Relaxed structures from a DFT study of Zn on Si's site in SiO2 (P3221)

They can include metastable forms and reference structures, such as a clean host or a free molecule. Learned potentials proposed many of the starting structures, and made any amorphous part.

A periodic cell (O96Si47Zn, charge -1, net moment 1 μB), relaxed in r2SCAN:
144
Lattice="-12.2978 4.2601 0 -2.4596 -12.7802 0 7.3787 4.2601 10.8319" pbc="T T T"
Si -13.436 -6.261 0.007
Si -8.527 -6.245 0.02
Si -8.56 2.242 0.038
O -11.976 -6.041 0.65
O -2.177 -6.013 0.613
O -9.526 -1.796 0.649
O -4.606 -1.765 0.623
O -11.993 2.529 0.619
O -4.627 -10.258 0.651
O -7.075 -5.994 0.674
O -7.097 2.456 0.681
O -7.051 -2.551 1.129
O -12.024 -2.45 1.132
O -2.158 -11.009 1.162
O -9.525 -6.813 1.156
O -4.622 -6.779 1.154
O -2.155 -2.497 1.151
O -9.56 1.774 1.216
O -4.621 1.772 1.171
Si -3.616 -10.763 1.805
Si -10.979 -6.568 1.809
Si -6.065 -6.522 1.82
Si -1.173 -6.484 1.798
Si -8.506 -2.325 1.792
Si -3.608 -2.245 1.802
Si -11.039 2.003 1.814
Si -6.074 1.981 1.839
O -11.532 -7.953 2.427
O -6.598 -7.907 2.45
O -1.684 -7.881 2.426
O -8.971 -3.744 2.392
O 0.692 -3.634 2.412
O -4.14 -3.62 2.453
O -6.551 0.594 2.507
O -1.669 0.634 2.458
O -1.179 -5.352 2.945
O -8.405 -1.202 2.949
O -3.543 -9.645 2.969
O -10.881 -5.479 2.98
O -5.959 -5.424 2.999
O -3.55 -1.11 2.952
O 1.314 -1.141 2.984
O -6.012 3.121 2.988
Si -7.544 -8.5 3.619
Si -2.595 -8.503 3.603
Si -5.036 -4.264 3.634
Si -10.001 -4.241 3.558
Si -0.282 -4.174 3.606
Si -7.506 -0.065 3.643
Si -2.631 0.038 3.614
Si -10.005 4.235 3.609
O -11 -3.074 3.951
O -1.246 -2.943 4.083
O -8.472 -7.337 4.235
O -3.578 1.204 4.207
O -3.533 -7.372 4.261
O -5.991 -3.152 4.301
O -8.456 1.085 4.26
O 1.383 1.135 4.261
O -1.66 -9.138 4.755
O -4.067 -4.864 4.778
O -9.094 -4.834 4.778
O -6.58 -0.667 4.825
O -1.743 -0.532 4.84
O -9.062 3.595 4.753
O -4.158 3.68 4.804
O 0.515 -4.617 4.9
Si -3.562 -6.254 5.431
Si -8.545 -6.209 5.399
Zn 1.336 -6.185 5.42
Si -1.19 -1.961 5.368
Si -8.547 2.214 5.409
Si -3.631 2.281 5.411
Si 1.311 2.266 5.413
Si -6.019 -2.035 5.473
O -9.192 -1.813 5.933
O -7.074 -5.985 6.034
O -4.522 -1.764 6.021
O 0.296 -1.766 5.973
O -2.106 -6.049 6.07
O -7.096 2.479 6.065
O -2.171 2.495 6.061
O 2.765 2.496 6.06
O -4.607 -6.734 6.571
O -2.106 -2.515 6.585
O 2.739 -2.53 6.568
O -4.627 1.751 6.567
O 0.295 1.78 6.576
O -7.062 6.035 6.573
O -6.87 -2.553 6.746
O 0.373 -6.805 6.895
Si -6.074 -6.496 7.196
Si -8.414 -2.311 7.22
Si -3.568 -2.275 7.221
Si 1.263 -2.279 7.166
Si -6.081 1.99 7.222
Si -1.165 1.994 7.224
Si 3.776 2.003 7.217
Si -1.134 -6.514 7.294
O 0.736 -3.637 7.848
O 3.266 0.603 7.84
O -4.146 4.896 7.826
O -1.769 -7.881 7.899
O -9.014 -3.675 7.858
O -4.108 -3.649 7.871
O -6.589 0.607 7.872
O -1.668 0.602 7.866
O 1.339 -1.127 8.308
O 3.885 -5.472 8.426
O -6.002 -5.396 8.377
O -1.211 -5.355 8.442
O -3.523 -1.161 8.394
O -5.993 3.116 8.379
O -1.122 3.091 8.409
O 3.834 3.108 8.392
Si 2.313 -8.511 9.008
Si -5.056 -4.264 9.028
Si -0.188 -4.254 9.018
Si -7.514 -0.031 9.035
Si -2.605 -0.002 9.037
Si 2.296 -0.015 8.975
Si -5.052 4.267 9.007
Si -0.2 4.247 9.059
O 1.387 1.153 9.619
O 1.384 -7.387 9.689
O 3.825 -3.156 9.663
O -5.989 -3.123 9.68
O -1.069 -3.07 9.667
O -3.552 1.144 9.659
O -5.994 5.398 9.664
O -1.156 5.355 9.735
O -4.136 -4.898 10.198
O 0.763 -4.88 10.173
O 3.199 -0.658 10.15
O -6.555 -0.605 10.206
O -1.685 -0.597 10.226
O 0.764 3.632 10.203
O 5.699 3.645 10.181
O -4.086 3.658 10.151
Si 1.297 -6.253 10.828
Si 3.749 -2.022 10.81
Si 1.317 2.246 10.808
Si -3.606 2.27 10.824
Si 6.225 2.268 10.819

A periodic cell (O96Si47Zn, charge -2), relaxed in r2SCAN:
144
Lattice="-12.2978 4.2601 0 -2.4596 -12.7802 0 7.3787 4.2601 10.8319" pbc="T T T"
Si -6.004 -10.51 0.025
Zn -13.388 -6.13 0.005
Si -8.476 -6.291 0.06
O -11.579 -5.854 0.53
O -6.967 -6.025 0.592
O -2.173 -5.977 0.583
O -9.563 -1.786 0.649
O -4.633 -1.772 0.649
O -11.998 2.461 0.641
O -7.079 2.537 0.607
O -4.558 -10.314 0.67
O -7.089 -2.504 1.147
O -4.559 -6.774 1.171
O -12.018 -2.527 1.16
O -2.172 -2.492 1.165
O -9.519 1.769 1.152
O -4.611 1.8 1.154
O -9.313 -6.795 1.341
O -2.083 -11.137 1.462
Si -1.201 -6.546 1.746
Si -10.877 -6.481 1.77
Si -6.023 -6.539 1.796
Si -8.544 -2.267 1.804
Si -3.631 -2.279 1.815
Si -10.977 2.004 1.799
Si -6.078 2.035 1.77
Si -3.552 -10.828 1.867
O -11.499 -7.867 2.38
O -6.569 -7.913 2.442
O -1.737 -7.895 2.431
O -11.475 0.608 2.447
O -6.604 0.643 2.402
O -4.135 -3.673 2.453
O -9.031 -3.648 2.464
O -1.818 0.619 2.479
O -1.098 -5.402 2.905
O -3.653 -9.665 3.034
O -5.991 -5.429 2.977
O -3.608 -1.192 3.009
O -8.454 -1.132 2.953
O 1.383 -1.134 2.953
O -6.014 3.134 2.955
O -10.827 -5.482 3.08
Si -9.981 4.313 3.53
Si -7.518 -8.519 3.602
Si -2.652 -8.542 3.59
Si -9.935 -4.286 3.647
Si -5.07 -4.279 3.628
Si -0.153 -4.282 3.57
Si -7.506 0.013 3.585
Si -2.685 -0.025 3.646
O -3.541 -7.361 4.247
O -1.074 -3.119 4.207
O -8.44 1.145 4.247
O -8.435 -7.376 4.269
O -10.868 -3.132 4.284
O -6.009 -3.131 4.258
O -3.642 1.076 4.335
O 1.383 1.137 4.273
O -6.536 -0.611 4.714
O -9.035 3.674 4.69
O -1.687 -9.132 4.758
O -4.151 -4.889 4.809
O 0.751 -4.91 4.756
O -8.952 -4.842 4.809
O -1.728 -0.647 4.795
O -4.131 3.618 4.761
Si -8.494 -6.256 5.43
Si -3.612 -6.278 5.433
Si 1.317 -6.262 5.429
Si -6.068 -1.992 5.413
Si -1.171 -2.031 5.4
Si -8.531 2.311 5.367
Si 1.296 2.269 5.407
Si -3.651 2.241 5.451
O -7.078 2.592 6.007
O -7.034 -6.063 6.078
O -2.158 -6.015 6.082
O -4.612 -1.793 6.071
O 0.279 -1.763 6.054
O -9.556 -1.698 6.106
O -2.189 2.455 6.096
O 2.745 2.521 6.077
O -2.159 -2.592 6.54
O -7.115 -2.438 6.544
O 2.751 -2.439 6.526
O -4.598 -6.856 6.573
O 0.3 -6.784 6.573
O -4.661 1.8 6.627
O 0.289 1.773 6.577
O -7.074 6.045 6.573
Si -6.046 -6.603 7.241
Si -1.143 -6.52 7.234
Si -3.61 -2.352 7.221
Si 1.309 -2.228 7.21
Si -6.149 2.021 7.207
Si 3.768 2.025 7.222
Si -8.53 -2.195 7.273
Si -1.162 1.976 7.25
O -6.754 0.645 7.743
O -4.101 -3.764 7.804
O -4.164 4.787 7.834
O -1.672 -7.902 7.876
O 3.237 -7.868 7.856
O 0.8 -3.607 7.873
O -1.642 0.591 7.914
O 3.266 0.64 7.882
O -5.946 -5.544 8.424
O -1.029 -5.409 8.398
O 3.792 -5.354 8.44
O -3.47 -1.222 8.364
O 1.37 -1.091 8.358
O -6.093 3.111 8.403
O -1.087 3.12 8.398
O 3.84 3.146 8.381
Si 2.331 -8.498 9.028
Si -0.102 -4.257 9.049
Si -5.146 -4.233 8.994
Si 2.295 0.044 9.032
Si -5.1 4.217 9.024
Si -0.167 4.282 9.036
Si -2.586 -0.079 9.063
Si -7.597 0.12 9.057
O -6.141 -3.105 9.381
O 3.673 -2.922 9.49
O 1.345 1.214 9.615
O 1.385 -7.377 9.692
O -1.062 -3.155 9.721
O -3.524 1.085 9.665
O -6.005 5.383 9.674
O -1.097 5.441 9.65
O 0.864 -4.868 10.188
O -4.181 -4.828 10.189
O -1.613 -0.658 10.217
O -4.156 3.579 10.167
O 5.707 3.624 10.178
O 0.76 3.682 10.221
O 3.167 -0.524 10.267
O -6.708 -0.185 10.298
Si 3.737 -1.958 10.782
Si -3.637 2.196 10.823
Si 1.288 2.283 10.825
Si 6.224 2.252 10.831
Si -1.176 6.584 10.804

A periodic cell (O96Si47Zn), relaxed in HSEsol:
144
Lattice="-12.3311 4.2716 0 -2.4662 -12.8149 0 7.3987 4.2716 10.8366" pbc="T T T"
Si -13.499 -6.274 0.016
Si -8.638 -6.195 0.118
Si -8.539 2.202 0.077
O -2.241 -6.315 0.508
O -12.008 2.789 0.465
O -4.657 -10.238 0.62
O -9.602 -1.851 0.618
O -4.628 -1.834 0.641
O -7.09 2.365 0.738
O -7.194 -5.93 0.765
O -12.159 -5.8 0.802
O -4.752 -6.873 0.999
O -12.075 -2.546 1.15
O -7.112 -2.524 1.135
O -2.107 -2.38 1.062
O -4.595 1.741 1.137
O -2.219 -10.977 1.151
O -9.622 1.945 1.227
O -9.69 -6.565 1.287
Si -1.219 -6.546 1.733
Si -11.126 2.234 1.694
Si -3.664 -10.721 1.794
Si -6.098 -6.506 1.791
Si -8.543 -2.183 1.773
Si -3.546 -2.245 1.758
Si -6.014 1.948 1.851
Si -11.124 -6.266 1.959
O 0.48 -3.373 2.16
O -3.95 -3.65 2.43
O -1.649 -7.863 2.547
O -6.672 -7.828 2.488
O -1.716 0.728 2.453
O -11.64 -7.625 2.64
O -9.015 -3.471 2.601
O -6.424 0.591 2.595
O -1.208 -5.281 2.72
O -8.466 -0.959 2.794
O -3.577 -9.587 2.935
O -5.812 -5.409 2.923
O -3.518 -1.112 2.898
O 1.277 -0.948 2.872
O -5.936 3.103 2.96
O -10.938 -5.121 3.122
Si -0.267 -4.127 3.368
Si -7.497 -8.582 3.636
Si -2.634 -8.499 3.646
Si -4.901 -4.264 3.571
Si -7.513 0.014 3.628
Si -2.621 0.027 3.582
Si 2.207 0.096 3.653
Si -9.749 -4.242 3.768
O -5.852 -3.103 4.147
O -1.255 -3.103 4.149
O -3.537 -7.351 4.306
O 0.868 -4.669 4.315
O -3.589 1.1 4.275
O -8.404 1.179 4.264
O -8.488 -7.623 4.446
O 1.219 1.128 4.378
O -8.704 -5.09 4.603
O -1.692 -0.604 4.732
O -9.217 3.613 4.747
O -3.994 3.627 4.699
O -1.751 -9.168 4.81
O -4.051 -4.861 4.801
O -6.756 -0.756 4.825
O -10.342 -3.207 4.978
Si -1.239 -2.022 5.336
Si -6.066 -2.095 5.373
Si -3.637 2.237 5.408
Si -8.652 2.267 5.417
Si -8.479 -6.407 5.484
Si -3.556 -6.238 5.471
O -9.39 -2.244 5.489
Si 1.222 2.286 5.486
Zn 0.789 -5.833 5.621
O 0.222 -1.841 5.976
O 2.711 2.504 6.042
O -2.102 -6.028 6.122
O -4.686 -1.744 6.106
O -2.212 2.426 6.116
O -7.258 2.6 6.148
O -7.062 -6.183 6.18
O -7.043 -2.787 6.469
O 2.643 -2.597 6.51
O -2.227 -2.486 6.522
O -4.754 1.831 6.486
O -4.557 -6.725 6.634
O -7.151 6.164 6.584
O 0.269 1.841 6.698
O 0.263 -6.748 7.047
Si -8.538 -2.494 6.956
Si -3.649 -2.264 7.224
Si 1.198 -2.3 7.164
Si 3.71 2.041 7.212
Si -6.167 2.075 7.206
Si -6 -6.576 7.312
Si -1.214 1.982 7.291
Si -1.249 -6.501 7.434
O 3.125 -7.985 7.708
O 3.233 0.642 7.837
O -6.655 0.678 7.827
O -4.152 -3.644 7.866
O 0.597 -3.61 7.891
O -8.512 -1.173 7.892
O -1.698 0.579 7.897
O -1.921 -7.849 7.984
O -3.99 4.844 7.964
O 1.333 -1.128 8.256
O -5.956 -5.431 8.442
O -3.553 -1.174 8.405
O -5.996 3.185 8.356
O 3.715 3.15 8.378
O -1.328 -5.317 8.545
O -1.202 3.073 8.47
Si -7.636 -0.133 8.804
Si 2.22 -8.518 8.938
Si 2.321 -0.073 8.955
Si -2.652 -0.012 9.047
Si -5.034 4.271 9.048
Si -4.968 -4.327 9.073
Si -0.284 -4.231 9.107
Si -0.252 4.19 9.127
O 1.399 -7.347 9.644
O 3.708 -3.383 9.563
O -3.612 1.129 9.647
O -5.932 5.465 9.636
O 1.426 1.008 9.73
O -5.814 -3.234 9.874
O -1.137 -3.088 9.853
O -6.731 -0.851 9.925
O -1.187 5.212 9.927
O 3.285 -0.83 9.996
O 5.689 3.689 10.027
O -3.943 -5.002 10.104
O 0.811 3.527 10.134
O 0.722 -4.887 10.182
O -1.737 -0.578 10.239
O -4.197 3.605 10.24
Si 3.703 -2.219 10.686
Si 6.279 2.376 10.722
Si 1.298 -6.248 10.808
Si -3.668 2.217 10.835
Si 1.33 2.178 10.825

A periodic cell (O96Si47Zn, charge -1, net moment 1 μB), relaxed in HSEsol:
144
Lattice="-12.3311 4.2716 0 -2.4662 -12.8149 0 7.3987 4.2716 10.8366" pbc="T T T"
Si -13.483 -6.297 0.007
Si -8.559 -6.271 0.027
Si -8.592 2.231 0.043
O -2.218 -6.045 0.632
O -12.061 2.532 0.646
O -4.677 -10.296 0.676
O -12.048 -6.064 0.682
O -7.133 -6.01 0.714
O -9.584 -1.806 0.676
O -4.65 -1.78 0.651
O -7.153 2.454 0.717
O -2.203 -11.034 1.132
O -9.589 -6.825 1.128
O -4.672 -6.788 1.125
O -7.103 -2.55 1.097
O -2.192 -2.501 1.126
O -12.088 -2.442 1.11
O -4.67 1.783 1.139
O -9.623 1.79 1.193
Si -3.638 -10.777 1.804
Si -11.019 -6.569 1.812
Si -6.09 -6.523 1.825
Si -1.188 -6.485 1.795
Si -8.534 -2.315 1.79
Si -3.623 -2.239 1.804
Si -11.081 2.025 1.818
Si -6.097 2 1.842
O -8.981 -3.721 2.415
O 0.701 -3.611 2.443
O -11.554 -7.94 2.459
O -6.603 -7.896 2.481
O -1.676 -7.869 2.452
O -4.139 -3.598 2.482
O -6.552 0.628 2.541
O -1.664 0.671 2.489
O -3.531 -9.641 2.936
O -1.168 -5.338 2.914
O -8.4 -1.179 2.921
O -3.53 -1.09 2.927
O -10.883 -5.464 2.955
O -5.946 -5.416 2.98
O 1.335 -1.117 2.961
O -6 3.153 2.965
Si -7.547 -8.522 3.624
Si -2.584 -8.526 3.602
Si -5.027 -4.276 3.638
Si -10.004 -4.248 3.56
Si -0.276 -4.184 3.607
Si -7.506 -0.066 3.646
Si -2.623 0.041 3.617
Si -10.017 4.245 3.613
O -11.004 -3.097 3.978
O -1.24 -2.968 4.1
O -3.572 1.186 4.229
O -8.474 -7.379 4.261
O -3.516 -7.417 4.29
O -5.976 -3.186 4.332
O -8.453 1.062 4.288
O 1.41 1.11 4.295
O -1.655 -9.199 4.725
O -9.078 3.567 4.727
O -9.102 -4.874 4.756
O -4.06 -4.909 4.756
O -6.594 -0.707 4.807
O -1.745 -0.557 4.826
O -4.162 3.661 4.787
O 0.509 -4.665 4.886
Si -3.575 -6.285 5.433
Si -8.575 -6.239 5.4
Zn 1.328 -6.214 5.425
Si -1.205 -1.978 5.368
Si -8.578 2.203 5.411
Si -3.654 2.272 5.414
Si 1.304 2.258 5.416
Si -6.038 -2.058 5.479
O -9.244 -1.844 5.939
O 0.268 -1.786 5.988
O -2.139 -6.071 6.097
O -7.124 -6.013 6.061
O -4.561 -1.771 6.05
O -7.15 2.48 6.096
O -2.215 2.488 6.091
O 2.736 2.499 6.091
O -4.649 -6.744 6.546
O 2.715 -2.535 6.543
O -4.677 1.759 6.542
O -7.116 6.063 6.548
O -2.14 -2.513 6.569
O 0.26 1.795 6.552
O -6.914 -2.56 6.731
O 0.352 -6.799 6.887
Si -6.095 -6.501 7.197
Si -8.444 -2.313 7.217
Si -3.582 -2.264 7.228
Si 1.258 -2.273 7.162
Si -6.108 2.01 7.226
Si -1.178 2.015 7.228
Si 3.776 2.024 7.218
Si -1.143 -6.507 7.303
O -1.764 -7.858 7.936
O -9.031 -3.659 7.886
O -4.11 -3.624 7.901
O 0.745 -3.613 7.872
O -6.601 0.644 7.903
O -1.661 0.639 7.902
O 3.285 0.635 7.863
O -4.143 4.941 7.856
O 1.364 -1.103 8.273
O 3.913 -5.463 8.392
O -5.992 -5.387 8.352
O -1.201 -5.334 8.425
O -3.505 -1.138 8.377
O -1.102 3.131 8.383
O 3.863 3.138 8.371
O -5.984 3.15 8.354
Si 2.333 -8.537 9.011
Si -5.05 -4.278 9.032
Si -0.172 -4.261 9.022
Si -7.521 -0.037 9.035
Si -2.595 0.001 9.047
Si 2.32 -0.019 8.971
Si -5.046 4.278 9.011
Si -0.181 4.26 9.064
O 1.42 1.124 9.649
O 1.41 -7.431 9.715
O -5.981 -3.163 9.713
O 3.852 -3.202 9.696
O -1.039 -3.095 9.703
O -3.541 1.124 9.693
O -5.985 5.386 9.695
O -1.135 5.335 9.777
O 0.775 -4.926 10.146
O 3.221 -0.704 10.114
O -4.086 3.636 10.129
O -4.133 -4.95 10.173
O -6.564 -0.647 10.177
O -1.68 -0.625 10.213
O 0.784 3.605 10.173
O 5.719 3.619 10.16
Si 1.289 -6.285 10.828
Si 3.748 -2.05 10.81
Si 1.316 2.234 10.81
Si -3.624 2.264 10.831
Si 6.232 2.257 10.823

A periodic cell (O96Si47Zn, charge -2), relaxed in HSEsol:
144
Lattice="-12.3311 4.2716 0 -2.4662 -12.8149 0 7.3987 4.2716 10.8366" pbc="T T T"
Si -6.026 -10.553 0.023
Zn -13.429 -6.15 0.009
Si -8.5 -6.324 0.064
O -11.628 -5.885 0.537
O -7.008 -6.042 0.614
O -2.204 -6.009 0.592
O -7.129 2.527 0.631
O -4.602 -10.346 0.695
O -9.626 -1.801 0.678
O -4.684 -1.793 0.675
O -12.069 2.464 0.669
O -12.082 -2.541 1.135
O -7.147 -2.506 1.117
O -2.215 -2.491 1.139
O -9.582 1.783 1.122
O -4.653 1.81 1.124
O -4.596 -6.78 1.154
O -9.355 -6.813 1.328
O -2.115 -11.133 1.452
Si -1.213 -6.554 1.74
Si -10.906 -6.49 1.767
Si -6.044 -6.538 1.799
Si -8.578 -2.258 1.805
Si -3.652 -2.271 1.817
Si -11.018 2.026 1.796
Si -6.099 2.051 1.768
Si -3.573 -10.83 1.873
O -11.522 -7.86 2.401
O -6.606 0.675 2.431
O -6.577 -7.898 2.466
O -1.741 -7.882 2.454
O -9.044 -3.623 2.495
O -4.137 -3.649 2.488
O -11.496 0.642 2.468
O -1.813 0.664 2.514
O -1.077 -5.392 2.866
O -8.453 -1.108 2.925
O 1.404 -1.112 2.925
O -6.003 3.166 2.925
O -3.657 -9.655 3.017
O -5.984 -5.417 2.957
O -3.595 -1.165 2.98
O -10.828 -5.478 3.056
Si -9.993 4.324 3.527
Si -2.647 -8.561 3.592
Si -7.518 -8.545 3.6
Si -5.069 -4.287 3.637
Si -0.134 -4.299 3.563
Si -7.508 0.013 3.586
Si -2.673 -0.025 3.649
Si -9.94 -4.303 3.65
O -1.047 -3.162 4.237
O -8.432 -7.427 4.296
O -3.522 -7.398 4.281
O -10.871 -3.179 4.322
O -6.007 -3.162 4.292
O -8.437 1.124 4.275
O 1.411 1.117 4.291
O -3.627 1.044 4.376
O -1.684 -9.19 4.729
O 0.77 -4.968 4.715
O -6.546 -0.646 4.691
O -9.054 3.649 4.661
O -4.127 3.589 4.729
O -8.955 -4.892 4.784
O -4.158 -4.93 4.796
O -1.714 -0.687 4.762
Si -8.525 -6.294 5.432
Si -3.632 -6.305 5.443
Si 1.313 -6.3 5.43
Si -1.178 -2.056 5.401
Si -6.094 -2.008 5.42
Si -8.565 2.303 5.366
Si 1.286 2.259 5.403
Si -3.67 2.231 5.455
O -7.135 2.601 6.033
O -7.091 -6.096 6.116
O -2.201 -6.03 6.121
O -4.658 -1.801 6.101
O 0.246 -1.779 6.088
O -9.618 -1.713 6.136
O -2.233 2.453 6.135
O 2.712 2.516 6.104
O 0.263 -6.792 6.546
O -2.2 -2.592 6.511
O -7.167 -2.427 6.528
O 2.725 -2.441 6.5
O 0.251 1.778 6.543
O -7.134 6.066 6.54
O -4.646 -6.87 6.553
O -4.712 1.821 6.604
Si -1.155 -6.519 7.24
Si -3.626 -2.345 7.222
Si 1.307 -2.221 7.214
Si -6.181 2.046 7.21
Si 3.766 2.046 7.221
Si -6.071 -6.609 7.251
Si -8.564 -2.183 7.277
Si -1.173 1.992 7.255
O -4.098 -3.746 7.825
O -6.768 0.68 7.77
O -1.665 -7.888 7.908
O 3.26 -7.857 7.885
O 0.817 -3.585 7.904
O 3.285 0.678 7.915
O -4.161 4.828 7.873
O -1.632 0.622 7.95
O -3.452 -1.203 8.34
O 1.405 -1.072 8.336
O 3.872 3.185 8.348
O -5.936 -5.534 8.405
O -1.004 -5.397 8.378
O 3.818 -5.342 8.419
O -6.094 3.147 8.384
O -1.058 3.149 8.375
Si 2.354 -8.521 9.028
Si -5.135 -4.242 8.998
Si 2.316 0.048 9.037
Si -5.1 4.224 9.033
Si -0.15 4.294 9.04
Si -0.08 -4.268 9.054
Si -2.575 -0.083 9.068
Si -7.611 0.126 9.062
O -6.122 -3.127 9.413
O 3.693 -2.939 9.505
O 1.363 1.197 9.637
O 1.414 -7.421 9.719
O -3.51 1.061 9.694
O -5.999 5.37 9.708
O -1.082 5.43 9.677
O -1.034 -3.187 9.753
O -4.172 -4.87 10.167
O 0.881 -4.913 10.166
O -1.616 -0.698 10.203
O -4.166 3.547 10.151
O 5.727 3.597 10.151
O 0.772 3.665 10.204
O 3.179 -0.545 10.257
O -6.735 -0.209 10.294
Si 3.737 -1.972 10.785
Si -3.657 2.18 10.829
Si 6.228 2.242 10.836
Si 1.278 2.275 10.828
Si -1.186 6.585 10.807
